Relaxed crystal structures

Ti6AuBi (Pm-3), relaxed in r2SCAN:
{"group": "Pm-3", "cell": {"a": 5.183}, "sites": [["Ti", "6f", 0.259, 0, 0.5], ["Bi", "1a", 0, 0, 0], ["Au", "1b", 0.5, 0.5, 0.5]]}

Nb7Bi (Pm-3), relaxed in r2SCAN:
{"group": "Pm-3", "cell": {"a": 5.323}, "sites": [["Nb", "6f", 0.2604, 0, 0.5], ["Bi", "1a", 0, 0, 0], ["Nb", "1b", 0.5, 0.5, 0.5]]}

Ti2Nb4ReBi (Pmmm), relaxed in r2SCAN:
{"group": "Pmmm", "cell": {"a": 5.254, "b": 5.21, "c": 5.224}, "sites": [["Ti", "2j", 0.264, 0, 0.5], ["Nb", "2o", 0.5, 0.2622, 0], ["Nb", "2r", 0, 0.5, 0.2643], ["Bi", "1a", 0, 0, 0], ["Re", "1h", 0.5, 0.5, 0.5]]}

Nb7Bi (Im-3m), relaxed in r2SCAN:
{"group": "Im-3m", "cell": {"a": 6.687}, "sites": [["Bi", "2a", 0, 0, 0], ["Nb", "6b", 0, 0.5, 0.5], ["Nb", "8c", 0.25, 0.25, 0.25]]}

Nb2Bi (P4/nmm), relaxed in r2SCAN:
{"group": "P4/nmm", "origin": 2, "cell": {"a": 3.483, "c": 11.37}, "sites": [["Nb", "2c", 0.25, 0.25, 0.0701], ["Nb", "2c", 0.25, 0.25, 0.8009], ["Bi", "2c", 0.25, 0.25, 0.3505]]}

Nb3Bi2 (I4/mmm), relaxed in r2SCAN:
{"group": "I4/mmm", "cell": {"a": 3.483, "c": 19.872}, "sites": [["Nb", "2a", 0, 0, 0], ["Nb", "4e", 0, 0, 0.427], ["Bi", "4e", 0, 0, 0.1629]]}

Zr6AuBi (Pm-3), relaxed in r2SCAN:
{"group": "Pm-3", "cell": {"a": 5.597}, "sites": [["Zr", "6f", 0.258, 0, 0.5], ["Bi", "1a", 0, 0, 0], ["Au", "1b", 0.5, 0.5, 0.5]]}

Sc2RhBi (Fm-3m), relaxed in r2SCAN:
{"group": "Fm-3m", "cell": {"a": 6.888}, "sites": [["Bi", "4a", 0, 0, 0], ["Rh", "4b", 0.5, 0.5, 0.5], ["Sc", "8c", 0.25, 0.25, 0.25]]}

TaNb6Bi (Pm-3), relaxed in r2SCAN:
{"group": "Pm-3", "cell": {"a": 5.321}, "sites": [["Nb", "6f", 0.2604, 0, 0.5], ["Bi", "1a", 0, 0, 0], ["Ta", "1b", 0.5, 0.5, 0.5]]}
